Relaxed structures from a DFT study of these cases:
- a layer of atomic O on the Si-terminated tetragonal WSi2(112) surface; 4.8 O atoms/nm²
- subsurface interstitial O under the Si-terminated tetragonal WSi2(112) surface
- inward diffusion of O at the Si-terminated tetragonal WSi2(112) surface
- outward diffusion of O at the Si-terminated tetragonal WSi2(112) surface
- the transition state for diffusion of O into the Si-terminated tetragonal WSi2(112) surface

They can include metastable forms, forms that only their symmetry keeps from distorting, and reference structures, such as a clean host or a free molecule. Many lattices were held, and may come from another functional. Learned potentials proposed many of the starting structures, and made any amorphous part.

A slab (4 O, 48 Si and 20 W atoms), relaxed in rev-vdW-DF2 with the first 20 atoms held:
72
Lattice="9.1245 0 0 -4.5622 9.0855 0 0 0 24" pbc="T T F"
Si 2.281 3.577 5.5
Si 6.843 3.577 5.5
Si -2.281 8.12 5.5
Si 2.281 8.12 5.5
Si 0 2.423 6.17
Si 4.562 2.423 6.17
Si 0 6.966 6.17
Si 4.562 6.966 6.17
W 2.281 1.302 6.821
W 6.843 1.302 6.821
W -2.281 5.844 6.821
W 2.281 5.844 6.821
Si 0 0.18 7.473
Si 4.562 0.18 7.473
Si 0 4.723 7.473
Si 4.562 4.723 7.473
Si 2.281 3.569 8.143
Si 6.843 3.569 8.143
Si -2.281 8.111 8.143
Si 2.281 8.111 8.143
W -0.008 2.422 8.813
W 4.571 2.46 8.823
W 0.002 6.984 8.795
W 4.559 6.975 8.832
Si 2.26 1.315 9.421
Si 6.854 1.297 9.424
Si 2.283 5.832 9.439
Si -2.278 5.85 9.459
Si -0.001 4.624 10.027
Si -0.001 0.159 10.123
Si 4.536 0.267 10.076
Si 4.568 4.689 10.148
W 2.268 3.564 10.792
W 6.865 3.553 10.801
W 2.29 8.085 10.802
W -2.338 8.162 10.754
Si 0.02 7.311 11.234
Si 0.016 2.422 11.513
Si 4.565 2.436 11.451
Si 4.552 6.958 11.464
Si 2.274 1.267 12.13
Si 6.867 1.268 12.125
Si -2.323 5.847 12.128
O -0.53 6.036 12.072
Si 2.312 5.768 12.176
W 0.006 0.102 12.754
W 4.575 0.18 12.771
W 4.563 4.659 12.806
W 0.122 4.435 13.05
Si 6.864 3.543 13.403
Si -2.21 8.047 13.401
Si 2.213 8.043 13.404
Si 2.349 3.478 13.451
Si 4.635 2.399 14.003
Si 0.037 2.267 14.183
Si 4.592 6.993 14.153
Si 0.04 7.044 14.563
W 2.334 1.189 14.74
W 6.835 1.223 14.711
W -2.316 5.735 14.744
W 2.303 5.747 14.758
Si 0.073 0.221 15.416
Si 4.607 0.572 15.575
Si 0.061 4.847 15.587
Si 4.581 4.986 15.623
Si 2.742 7.957 15.846
Si 7.162 3.382 15.946
Si -2.071 7.936 15.929
Si 2.646 3.364 15.965
O -0.24 8.007 16.127
O 4.162 3.707 16.686
O -0.494 3.727 16.762

A slab (4 O, 48 Si and 20 W atoms), relaxed in rev-vdW-DF2 with the first 20 atoms held:
72
Lattice="9.1245 0 0 -4.5622 9.0855 0 0 0 24" pbc="T T F"
Si 2.281 3.577 5.5
Si 6.843 3.577 5.5
Si -2.281 8.12 5.5
Si 2.281 8.12 5.5
Si 0 2.423 6.17
Si 4.562 2.423 6.17
Si 0 6.966 6.17
Si 4.562 6.966 6.17
W 2.281 1.302 6.821
W 6.843 1.302 6.821
W -2.281 5.844 6.821
W 2.281 5.844 6.821
Si 0 0.18 7.473
Si 4.562 0.18 7.473
Si 0 4.723 7.473
Si 4.562 4.723 7.473
Si 2.281 3.569 8.143
Si 6.843 3.569 8.143
Si -2.281 8.111 8.143
Si 2.281 8.111 8.143
W 4.557 2.419 8.815
W 0.007 2.46 8.828
W -0.003 6.976 8.826
W 4.566 6.988 8.783
Si 2.296 1.291 9.422
Si 6.826 1.317 9.424
Si -2.286 5.832 9.44
Si 2.284 5.848 9.443
Si 4.55 4.641 10.023
Si 4.568 0.162 10.143
Si -0.022 0.256 10.056
Si 0.004 4.686 10.155
W 2.235 8.159 10.745
W 2.296 3.53 10.796
W 6.832 3.567 10.799
W -2.258 8.086 10.802
Si 4.6 7.321 11.265
Si -0.003 6.952 11.443
Si 0.009 2.424 11.473
Si 4.586 2.448 11.499
O 4.041 5.908 11.862
Si 2.314 1.263 12.128
Si 6.855 1.275 12.143
Si 2.246 5.829 12.093
Si -2.238 5.776 12.194
W 4.596 0.101 12.798
W 0.025 0.164 12.774
W 0.021 4.651 12.809
W 4.714 4.492 13.094
Si 2.307 3.546 13.418
Si 2.338 8.042 13.361
Si -2.27 8.053 13.414
Si 6.935 3.488 13.464
Si 0.06 6.922 14.05
Si 0.084 2.343 14.123
Si 4.642 2.306 14.133
Si 4.629 7.065 14.467
W 2.325 1.211 14.691
W 2.296 5.748 14.724
W 6.908 1.183 14.75
W -2.219 5.78 14.784
Si 0.096 0.223 15.451
Si 4.63 0.459 15.623
Si 4.659 4.863 15.62
Si 0.057 5.054 15.664
Si 2.59 7.947 15.847
Si -1.866 7.957 15.949
Si 2.631 3.367 15.956
Si 7.272 3.373 15.972
O -0.327 3.714 16.672
O -0.391 8.342 16.745
O 4.082 3.743 16.783

A slab (4 O, 48 Si and 20 W atoms), relaxed in rev-vdW-DF2 with the first 20 atoms held:
72
Lattice="9.1245 0 0 -4.5622 9.0855 0 0 0 24" pbc="T T F"
Si 2.281 3.577 5.5
Si 6.843 3.577 5.5
Si -2.281 8.12 5.5
Si 2.281 8.12 5.5
Si 0 2.423 6.17
Si 4.562 2.423 6.17
Si 0 6.966 6.17
Si 4.562 6.966 6.17
W 2.281 1.302 6.821
W 6.843 1.302 6.821
W -2.281 5.844 6.821
W 2.281 5.844 6.821
Si 0 0.18 7.473
Si 4.562 0.18 7.473
Si 0 4.723 7.473
Si 4.562 4.723 7.473
Si 2.281 3.569 8.143
Si 6.843 3.569 8.143
Si -2.281 8.111 8.143
Si 2.281 8.111 8.143
W 0.004 2.442 8.832
W 4.561 2.439 8.837
W -0.003 6.983 8.829
W 4.563 6.982 8.836
Si 2.281 1.301 9.419
Si 6.838 1.3 9.412
Si -2.281 5.845 9.417
Si 2.277 5.846 9.414
Si -0.003 0.151 10.113
Si 4.554 0.155 10.129
Si 0 4.698 10.128
Si 4.564 4.696 10.091
W 2.298 3.582 10.797
W 6.836 3.574 10.778
W -2.291 8.101 10.81
W 2.277 8.114 10.775
Si 0.003 2.434 11.424
Si -0.01 6.979 11.418
Si 4.547 6.987 11.449
Si 4.559 2.458 11.453
Si 2.278 1.304 12.102
Si 6.829 1.284 12.084
Si -2.292 5.825 12.112
Si 2.283 5.846 12.093
W -0.015 0.172 12.758
W 4.544 0.154 12.783
W -0.002 4.699 12.777
W 4.548 4.739 12.819
Si 6.923 3.516 13.318
Si 2.249 8.132 13.345
Si 2.29 3.599 13.397
Si -2.308 8.108 13.399
Si 0.034 2.392 14.044
Si -0.012 6.965 13.984
Si 4.611 2.465 14.105
Si 4.519 7.077 14.22
W 2.298 1.291 14.655
W 6.826 1.29 14.688
W -2.413 5.697 14.736
W 2.183 5.858 14.693
O 4.968 4.271 14.908
Si 0.05 0.262 15.408
Si 4.554 0.521 15.564
Si -0.014 5.104 15.558
Si 2.583 8.079 15.801
Si -1.99 7.948 15.906
Si 2.371 3.424 15.982
Si 7.33 3.388 15.975
Si 4.176 5.197 16.158
O -0.459 8.306 16.592
O -0.271 3.804 16.662
O 3.562 3.902 17.1

A slab (4 O, 48 Si and 20 W atoms), relaxed in rev-vdW-DF2 with the first 20 atoms held:
72
Lattice="9.1245 0 0 -4.5622 9.0855 0 0 0 24" pbc="T T F"
Si 2.281 3.577 5.5
Si 6.843 3.577 5.5
Si -2.281 8.12 5.5
Si 2.281 8.12 5.5
Si 0 2.423 6.17
Si 4.562 2.423 6.17
Si 0 6.966 6.17
Si 4.562 6.966 6.17
W 2.281 1.302 6.821
W 6.843 1.302 6.821
W -2.281 5.844 6.821
W 2.281 5.844 6.821
Si 0 0.18 7.473
Si 4.562 0.18 7.473
Si 0 4.723 7.473
Si 4.562 4.723 7.473
Si 2.281 3.569 8.143
Si 6.843 3.569 8.143
Si -2.281 8.111 8.143
Si 2.281 8.111 8.143
W 0 2.44 8.814
W 4.564 2.44 8.814
W 0 6.981 8.809
W 4.561 6.979 8.814
Si 2.28 1.302 9.411
Si 6.843 1.304 9.42
Si -2.285 5.839 9.416
Si 2.283 5.843 9.417
Si 0 0.157 10.102
Si 4.563 0.156 10.119
Si 0 4.7 10.128
Si 4.566 4.699 10.132
W 2.282 3.574 10.774
W 6.847 3.571 10.79
W -2.282 8.114 10.755
W 2.282 8.118 10.766
Si -0.007 2.449 11.439
Si 4.563 2.454 11.423
Si -0.005 6.972 11.413
Si 4.556 6.996 11.441
Si 2.274 1.301 12.065
Si 6.844 1.307 12.108
Si -2.285 5.833 12.1
Si 2.291 5.838 12.102
W -0.01 0.165 12.727
W 0.003 4.726 12.744
W 4.563 0.15 12.751
W 4.574 4.716 12.779
Si -2.282 8.111 13.322
Si 2.25 8.115 13.349
Si 2.238 3.579 13.376
Si 6.878 3.59 13.463
Si 4.604 2.416 13.977
Si 0.011 6.965 14.018
Si 4.588 7.056 14.085
Si 0.016 2.424 14.194
W 2.313 1.269 14.604
W 6.79 1.24 14.685
W 2.309 5.821 14.702
W -2.342 5.88 14.7
Si 0.083 0.263 15.387
Si 4.553 0.508 15.554
Si 0.206 5.006 15.587
Si 4.597 5.081 15.583
O -0.126 3.314 15.802
Si 2.723 8.031 15.798
Si -2.011 8.108 15.841
Si 2.741 3.38 15.869
Si 7.216 3.486 15.981
O -1.267 5.169 16.498
O 4.209 3.779 16.634
O -0.522 8.369 16.654

A slab (4 O, 48 Si and 20 W atoms), relaxed in rev-vdW-DF2 with the first 20 atoms held:
72
Lattice="9.1245 0 0 -4.5622 9.0855 0 0 0 24" pbc="T T F"
Si 2.281 3.577 5.5
Si 6.843 3.577 5.5
Si -2.281 8.12 5.5
Si 2.281 8.12 5.5
Si 0 2.423 6.17
Si 4.562 2.423 6.17
Si 0 6.966 6.17
Si 4.562 6.966 6.17
W 2.281 1.302 6.821
W 6.843 1.302 6.821
W -2.281 5.844 6.821
W 2.281 5.844 6.821
Si 0 0.18 7.473
Si 4.562 0.18 7.473
Si 0 4.723 7.473
Si 4.562 4.723 7.473
Si 2.281 3.569 8.143
Si 6.843 3.569 8.143
Si -2.281 8.111 8.143
Si 2.281 8.111 8.143
W -0.003 2.439 8.812
W 4.566 2.438 8.813
W 0 6.981 8.813
W 4.562 6.979 8.812
Si 2.282 1.3 9.406
Si 6.842 1.3 9.419
Si -2.283 5.838 9.411
Si 2.279 5.844 9.421
Si 0 0.155 10.107
Si 4.567 0.151 10.125
Si 0 4.702 10.134
Si 4.562 4.701 10.129
W 2.282 3.564 10.754
W 6.841 3.572 10.791
W -2.28 8.114 10.756
W 2.286 8.116 10.781
Si -0.011 2.448 11.421
Si 4.563 2.447 11.417
Si -0.003 6.974 11.438
Si 4.555 6.99 11.432
Si 2.284 1.293 12.057
Si 6.847 1.318 12.111
Si -2.293 5.836 12.075
Si 2.28 5.839 12.113
W -0.02 0.186 12.75
W 0.02 4.7 12.746
W 4.586 0.153 12.767
W 4.54 4.723 12.757
Si -2.277 8.098 13.331
Si 2.279 3.573 13.354
Si 2.229 8.117 13.383
Si 6.844 3.615 13.487
Si 0.076 2.427 14.019
Si 4.635 2.423 13.968
Si 0.019 6.883 14.084
Si 4.593 7.03 14.058
W 2.337 1.248 14.599
W -2.345 5.885 14.629
W 6.877 1.302 14.732
W 2.287 5.77 14.739
Si 0.134 0.281 15.397
Si 4.622 0.547 15.57
Si 4.623 5.085 15.607
Si -1.877 8.04 15.84
Si 2.846 7.976 15.793
Si 2.82 3.297 15.857
Si 0.457 4.765 16.015
O -1.282 4.771 16.106
Si -1.273 2.971 16.279
O 4.251 3.755 16.641
O -0.409 8.396 16.664
O 0.291 3.319 16.943

A slab (4 O, 48 Si and 20 W atoms), relaxed in rev-vdW-DF2 with the first 20 atoms held:
72
Lattice="9.1245 0 0 -4.5622 9.0855 0 0 0 24" pbc="T T F"
Si 2.281 3.577 5.5
Si 6.843 3.577 5.5
Si -2.281 8.12 5.5
Si 2.281 8.12 5.5
Si 0 2.423 6.17
Si 4.562 2.423 6.17
Si 0 6.966 6.17
Si 4.562 6.966 6.17
W 2.281 1.302 6.821
W 6.843 1.302 6.821
W -2.281 5.844 6.821
W 2.281 5.844 6.821
Si 0 0.18 7.473
Si 4.562 0.18 7.473
Si 0 4.723 7.473
Si 4.562 4.723 7.473
Si 2.281 3.569 8.143
Si 6.843 3.569 8.143
Si -2.281 8.111 8.143
Si 2.281 8.111 8.143
W 0.002 2.44 8.818
W 4.561 2.441 8.822
W 0 6.983 8.82
W 4.563 6.979 8.818
Si 2.282 1.304 9.416
Si 6.844 1.3 9.412
Si -2.287 5.843 9.412
Si 2.285 5.844 9.421
Si 0.007 0.153 10.111
Si 4.566 0.157 10.125
Si -0.002 4.698 10.097
Si 4.556 4.697 10.13
W 2.254 3.587 10.793
W 6.859 3.577 10.771
W -2.271 8.103 10.769
W 2.287 8.111 10.763
Si 0.003 2.459 11.429
Si 4.552 2.455 11.427
Si 0.003 6.979 11.438
Si 4.558 6.983 11.449
Si 2.296 1.318 12.089
Si 6.849 1.296 12.093
Si -2.296 5.829 12.081
Si 2.286 5.841 12.104
W 0.014 0.157 12.726
W 4.581 0.162 12.746
W 4.552 4.712 12.778
W 0.013 4.713 12.853
Si -2.257 8.094 13.344
Si 6.769 3.551 13.35
Si 2.274 8.143 13.352
Si 2.291 3.616 13.573
Si 0.049 2.308 14.005
Si 4.586 2.421 13.989
Si 0.072 7.005 14.063
Si 4.601 7.058 14.177
W 2.33 1.227 14.633
W -2.262 5.791 14.618
W 6.881 1.334 14.692
W 2.32 5.946 14.684
O -0.433 4.519 14.999
Si 0.129 0.263 15.416
Si 4.553 4.968 15.528
Si 4.622 0.585 15.581
Si -1.836 7.938 15.847
Si 2.691 8.123 15.804
Si -1.66 3.499 16.001
Si 2.554 3.078 16.26
Si 0.779 4.682 16.342
O 4.122 3.681 16.561
O -0.393 8.405 16.65
O -0.533 3.999 17.233

A slab (4 O, 48 Si and 20 W atoms), relaxed in rev-vdW-DF2 with the first 20 atoms held:
72
Lattice="9.1245 0 0 -4.5622 9.0855 0 0 0 24" pbc="T T F"
Si 2.281 3.577 5.5
Si 6.843 3.577 5.5
Si -2.281 8.12 5.5
Si 2.281 8.12 5.5
Si 0 2.423 6.17
Si 4.562 2.423 6.17
Si 0 6.966 6.17
Si 4.562 6.966 6.17
W 2.281 1.302 6.821
W 6.843 1.302 6.821
W -2.281 5.844 6.821
W 2.281 5.844 6.821
Si 0 0.18 7.473
Si 4.562 0.18 7.473
Si 0 4.723 7.473
Si 4.562 4.723 7.473
Si 2.281 3.569 8.143
Si 6.843 3.569 8.143
Si -2.281 8.111 8.143
Si 2.281 8.111 8.143
W -0.003 2.439 8.811
W 4.567 2.438 8.813
W 0 6.981 8.812
W 4.562 6.979 8.812
Si 2.282 1.3 9.406
Si 6.842 1.3 9.418
Si -2.282 5.838 9.412
Si 2.279 5.844 9.421
Si 0 0.155 10.107
Si 4.567 0.151 10.126
Si 0 4.702 10.134
Si 4.562 4.701 10.129
W 2.283 3.564 10.754
W 6.841 3.572 10.791
W -2.28 8.114 10.756
W 2.287 8.116 10.783
Si -0.01 2.447 11.419
Si 4.564 2.447 11.417
Si -0.003 6.975 11.437
Si 4.555 6.99 11.431
Si 2.285 1.292 12.056
Si 6.847 1.318 12.112
Si -2.293 5.835 12.074
Si 2.28 5.839 12.112
W 0.021 4.701 12.738
W -0.02 0.186 12.752
W 4.586 0.154 12.767
W 4.541 4.723 12.758
Si -2.276 8.097 13.331
Si 2.277 3.573 13.353
Si 2.228 8.117 13.385
Si 6.847 3.615 13.486
Si 0.077 2.428 14.015
Si 4.636 2.423 13.969
Si 0.021 6.879 14.082
Si 4.595 7.028 14.058
W 2.338 1.247 14.6
W -2.342 5.884 14.629
W 6.879 1.303 14.732
W 2.286 5.767 14.741
Si 0.135 0.283 15.399
Si 4.625 0.548 15.572
Si 4.626 5.083 15.607
Si -1.874 8.04 15.839
Si 2.853 7.971 15.795
Si 2.821 3.298 15.855
Si 0.467 4.774 16.04
O -1.273 4.77 16.103
Si -1.262 2.97 16.276
O 4.252 3.754 16.641
O -0.407 8.393 16.664
O 0.296 3.322 16.956

A slab (4 O, 48 Si and 20 W atoms), relaxed in rev-vdW-DF2 with the first 20 atoms held:
72
Lattice="9.1245 0 0 -4.5622 9.0855 0 0 0 24" pbc="T T F"
Si 2.281 3.577 5.5
Si 6.843 3.577 5.5
Si -2.281 8.12 5.5
Si 2.281 8.12 5.5
Si 0 2.423 6.17
Si 4.562 2.423 6.17
Si 0 6.966 6.17
Si 4.562 6.966 6.17
W 2.281 1.302 6.821
W 6.843 1.302 6.821
W -2.281 5.844 6.821
W 2.281 5.844 6.821
Si 0 0.18 7.473
Si 4.562 0.18 7.473
Si 0 4.723 7.473
Si 4.562 4.723 7.473
Si 2.281 3.569 8.143
Si 6.843 3.569 8.143
Si -2.281 8.111 8.143
Si 2.281 8.111 8.143
W 0 2.442 8.821
W 4.563 2.44 8.816
W 0.001 6.986 8.812
W 4.562 6.981 8.814
Si 2.28 1.301 9.413
Si 6.843 1.301 9.417
Si -2.285 5.842 9.416
Si 2.282 5.843 9.418
Si 0.001 0.157 10.109
Si 4.564 0.155 10.124
Si -0.002 4.696 10.113
Si 4.563 4.702 10.129
W 2.272 3.576 10.767
W 6.852 3.573 10.771
W -2.277 8.112 10.758
W 2.278 8.11 10.767
Si 4.559 2.443 11.419
Si -0.005 6.972 11.427
Si 4.56 6.994 11.445
Si -0.003 2.455 11.477
Si 2.28 1.297 12.077
Si 6.846 1.298 12.102
Si -2.294 5.851 12.097
Si 2.288 5.851 12.11
W -0.003 0.153 12.741
W 4.57 0.149 12.762
W 0.005 4.722 12.783
W 4.559 4.716 12.76
Si 2.302 3.589 13.364
Si 6.798 3.596 13.372
Si -2.263 8.124 13.354
Si 2.252 8.122 13.363
Si 4.596 2.427 13.991
Si 0.022 6.928 14.074
Si 4.566 7.045 14.117
Si 0.031 2.288 14.201
W 2.314 1.285 14.624
W 6.835 1.302 14.68
W 2.303 5.846 14.724
W -2.332 5.876 14.673
O -0.013 3.857 14.825
Si 0.098 0.244 15.442
Si 4.58 0.549 15.558
Si 4.598 5.08 15.588
Si 2.646 8.074 15.807
Si 2.67 3.449 15.905
Si 7.197 3.547 15.948
Si -1.953 8.03 15.866
Si -0.049 5.186 15.955
O 4.201 3.771 16.615
O -0.454 8.379 16.636
O -0.775 4.115 17.106

A slab (4 O, 48 Si and 20 W atoms), relaxed in rev-vdW-DF2 with the first 20 atoms held:
72
Lattice="9.1245 0 0 -4.5622 9.0855 0 0 0 24" pbc="T T F"
Si 2.281 3.577 5.5
Si 6.843 3.577 5.5
Si -2.281 8.12 5.5
Si 2.281 8.12 5.5
Si 0 2.423 6.17
Si 4.562 2.423 6.17
Si 0 6.966 6.17
Si 4.562 6.966 6.17
W 2.281 1.302 6.821
W 6.843 1.302 6.821
W -2.281 5.844 6.821
W 2.281 5.844 6.821
Si 0 0.18 7.473
Si 4.562 0.18 7.473
Si 0 4.723 7.473
Si 4.562 4.723 7.473
Si 2.281 3.569 8.143
Si 6.843 3.569 8.143
Si -2.281 8.111 8.143
Si 2.281 8.111 8.143
W -0.001 2.439 8.807
W 4.561 2.436 8.81
W 0 6.98 8.805
W 4.566 6.978 8.812
Si 2.28 1.295 9.41
Si 6.842 1.3 9.417
Si -2.279 5.839 9.421
Si 2.281 5.843 9.413
Si -0.001 0.154 10.109
Si 4.567 0.15 10.128
Si -0.002 4.706 10.139
Si 4.57 4.696 10.127
W 2.286 8.112 10.749
W 2.283 3.566 10.752
W 6.842 3.565 10.776
W -2.28 8.113 10.758
Si -0.011 2.445 11.425
Si 4.572 2.445 11.423
Si -0.001 6.976 11.456
Si 4.573 6.988 11.45
Si 2.271 1.296 12.073
Si 6.836 1.312 12.099
Si -2.274 5.827 12.107
Si 2.299 5.838 12.071
W -0.016 0.176 12.727
W -0.008 4.698 12.717
W 4.57 0.148 12.755
W 4.584 4.706 12.757
Si 2.285 3.594 13.33
Si 2.247 8.089 13.341
Si -2.253 8.122 13.354
Si 6.865 3.612 13.618
Si 4.517 2.43 13.966
Si -0.085 2.375 14.061
Si 0.053 6.821 14.141
Si 4.585 7.068 14.169
W 2.24 1.32 14.617
W 2.416 5.806 14.617
W 6.759 1.218 14.7
W -2.305 5.911 14.688
Si 0.017 0.262 15.372
Si 4.462 0.555 15.532
Si 4.625 4.985 15.562
Si 1.778 3.593 15.75
Si 2.527 7.965 15.791
Si -2.025 8.072 15.867
Si 6.194 2.809 16.441
Si -1.082 4.646 16.417
O 4.743 3.614 16.585
O 0.449 4.089 16.669
O -0.55 8.436 16.668
O 7.212 3.637 17.466

A slab (4 O, 48 Si and 20 W atoms), relaxed in rev-vdW-DF2 with the first 20 atoms held:
72
Lattice="9.1245 0 0 -4.5622 9.0855 0 0 0 24" pbc="T T F"
Si 2.281 3.577 5.5
Si 6.843 3.577 5.5
Si -2.281 8.12 5.5
Si 2.281 8.12 5.5
Si 0 2.423 6.17
Si 4.562 2.423 6.17
Si 0 6.966 6.17
Si 4.562 6.966 6.17
W 2.281 1.302 6.821
W 6.843 1.302 6.821
W -2.281 5.844 6.821
W 2.281 5.844 6.821
Si 0 0.18 7.473
Si 4.562 0.18 7.473
Si 0 4.723 7.473
Si 4.562 4.723 7.473
Si 2.281 3.569 8.143
Si 6.843 3.569 8.143
Si -2.281 8.111 8.143
Si 2.281 8.111 8.143
W 4.555 2.427 8.833
W 0.007 6.99 8.816
W 4.552 6.982 8.812
W 0.003 2.437 8.866
Si 2.288 1.298 9.429
Si 6.858 1.279 9.413
Si -2.287 5.847 9.409
Si 2.281 5.834 9.417
Si 0.007 0.117 10.09
Si 4.573 0.141 10.131
Si -0.005 4.734 10.125
Si 4.558 4.714 10.123
W 6.74 3.582 10.64
W 2.271 3.567 10.814
W -2.257 8.114 10.783
W 2.312 8.087 10.769
Si 0.104 2.292 11.438
Si 4.564 2.435 11.438
Si 0.032 6.966 11.446
Si 4.599 6.994 11.46
Si 6.794 1.182 12.079
Si 2.349 5.849 12.109
Si -2.246 5.858 12.102
Si 2.316 1.289 12.152
O -1.098 3.354 12.285
W 0.033 0.139 12.746
W 4.574 0.15 12.788
W 4.645 4.685 12.795
W 0.178 4.847 12.879
Si 2.307 3.565 13.417
Si -2.24 8.104 13.392
Si 2.321 8.115 13.393
Si 6.799 3.532 13.603
Si 4.615 2.391 13.995
Si 0.093 7.029 14.047
Si 4.635 7.029 14.118
Si 0.127 2.482 14.646
W 2.364 1.262 14.71
W 6.872 1.273 14.695
W -2.227 5.814 14.732
W 2.355 5.817 14.722
Si 0.133 0.201 15.415
Si 0.096 5.114 15.54
Si 4.636 0.536 15.613
Si 4.653 5.088 15.595
Si 2.773 3.423 15.925
Si -1.863 8.002 15.927
Si 2.729 8.015 15.859
Si 7.131 3.444 16.043
O -0.203 3.521 16.256
O 4.285 3.785 16.644
O -0.37 8.37 16.696

A slab (4 O, 48 Si and 20 W atoms), relaxed in rev-vdW-DF2 with the first 20 atoms held:
72
Lattice="9.1245 0 0 -4.5622 9.0855 0 0 0 24" pbc="T T F"
Si 2.281 3.577 5.5
Si 6.843 3.577 5.5
Si -2.281 8.12 5.5
Si 2.281 8.12 5.5
Si 0 2.423 6.17
Si 4.562 2.423 6.17
Si 0 6.966 6.17
Si 4.562 6.966 6.17
W 2.281 1.302 6.821
W 6.843 1.302 6.821
W -2.281 5.844 6.821
W 2.281 5.844 6.821
Si 0 0.18 7.473
Si 4.562 0.18 7.473
Si 0 4.723 7.473
Si 4.562 4.723 7.473
Si 2.281 3.569 8.143
Si 6.843 3.569 8.143
Si -2.281 8.111 8.143
Si 2.281 8.111 8.143
W -0.005 2.44 8.81
W 4.571 2.441 8.825
W -0.004 6.986 8.791
W 4.566 6.973 8.814
Si 2.281 1.298 9.421
Si 6.842 1.299 9.429
Si -2.285 5.841 9.424
Si 2.285 5.845 9.415
Si -0.002 0.14 10.087
Si 4.558 0.156 10.125
Si 0.007 4.718 10.12
Si 4.562 4.694 10.144
W 2.276 3.561 10.768
W 6.857 3.563 10.827
W -2.284 8.114 10.767
W 2.283 8.126 10.763
Si -0.007 2.395 11.375
Si 4.554 2.423 11.425
Si -0.01 6.991 11.38
Si 4.564 6.99 11.442
Si 2.222 1.308 12.124
Si -2.285 5.82 12.123
Si 2.283 5.852 12.088
Si 6.856 1.284 12.157
W -0.016 0.084 12.728
W 0.047 4.805 12.682
W 4.543 0.161 12.761
W 4.548 4.694 12.785
Si 6.905 3.504 13.447
Si 2.285 3.577 13.363
Si -2.284 8.104 13.363
Si 2.25 8.101 13.376
O -0.418 3.066 13.695
Si 0.014 6.978 13.936
Si 4.574 2.395 13.988
Si 4.531 6.968 14.035
W 2.25 1.276 14.682
W -2.327 5.808 14.727
W 2.232 5.78 14.723
W 6.723 1.185 14.803
Si 0.033 2.288 15.125
Si -4.511 9.068 15.36
Si 4.482 0.528 15.629
Si 4.547 5.107 15.62
Si -0.034 5.245 15.651
Si 2.684 3.429 15.895
Si 6.908 3.449 15.925
Si -2.011 7.983 15.899
Si 2.518 7.957 15.887
O -0.351 3.579 16.266
O 4.166 3.802 16.669
O -0.543 8.354 16.697

A slab (4 O, 48 Si and 20 W atoms), relaxed in rev-vdW-DF2 with the first 20 atoms held:
72
Lattice="9.1245 0 0 -4.5622 9.0855 0 0 0 24" pbc="T T F"
Si 2.281 3.577 5.5
Si 6.843 3.577 5.5
Si -2.281 8.12 5.5
Si 2.281 8.12 5.5
Si 0 2.423 6.17
Si 4.562 2.423 6.17
Si 0 6.966 6.17
Si 4.562 6.966 6.17
W 2.281 1.302 6.821
W 6.843 1.302 6.821
W -2.281 5.844 6.821
W 2.281 5.844 6.821
Si 0 0.18 7.473
Si 4.562 0.18 7.473
Si 0 4.723 7.473
Si 4.562 4.723 7.473
Si 2.281 3.569 8.143
Si 6.843 3.569 8.143
Si -2.281 8.111 8.143
Si 2.281 8.111 8.143
W 0.004 2.441 8.813
W 4.554 2.441 8.826
W 0.004 6.986 8.789
W 4.561 6.972 8.814
Si 2.281 1.299 9.428
Si 6.841 1.298 9.424
Si -2.285 5.845 9.418
Si 2.282 5.84 9.42
Si 0.005 0.141 10.089
Si 4.567 0.156 10.126
Si -0.003 4.72 10.124
Si 4.563 4.694 10.143
W 2.276 3.568 10.824
W 6.848 3.552 10.778
W -2.282 8.125 10.763
W 2.287 8.114 10.767
Si 0.004 2.395 11.376
Si 4.558 2.421 11.425
Si 0.001 6.993 11.375
Si 4.559 6.992 11.438
Si 6.9 1.305 12.137
Si 2.284 5.818 12.107
Si -2.285 5.855 12.098
Si 2.258 1.292 12.161
W 0.018 0.09 12.727
W -0.056 4.81 12.678
W 4.585 0.16 12.759
W 4.584 4.694 12.785
Si 2.197 3.508 13.436
Si 6.831 3.579 13.359
Si -2.244 8.097 13.37
Si 2.283 8.104 13.362
O 0.41 3.137 13.795
Si 0.042 6.974 13.93
Si 4.611 2.388 13.994
Si 4.584 6.964 14.022
W 6.864 1.248 14.718
W -2.276 5.816 14.744
W 2.273 5.775 14.7
W 2.375 1.185 14.775
Si 0.081 2.254 15.18
Si -4.402 9.033 15.361
Si 4.644 0.495 15.609
Si 4.591 5.119 15.614
Si 0.018 5.252 15.661
Si 7.015 3.467 15.837
Si 2.611 7.979 15.838
Si 2.765 3.394 15.898
Si -1.852 7.956 15.939
O -0.302 3.583 16.3
O 4.24 3.807 16.66
O -0.325 8.288 16.662
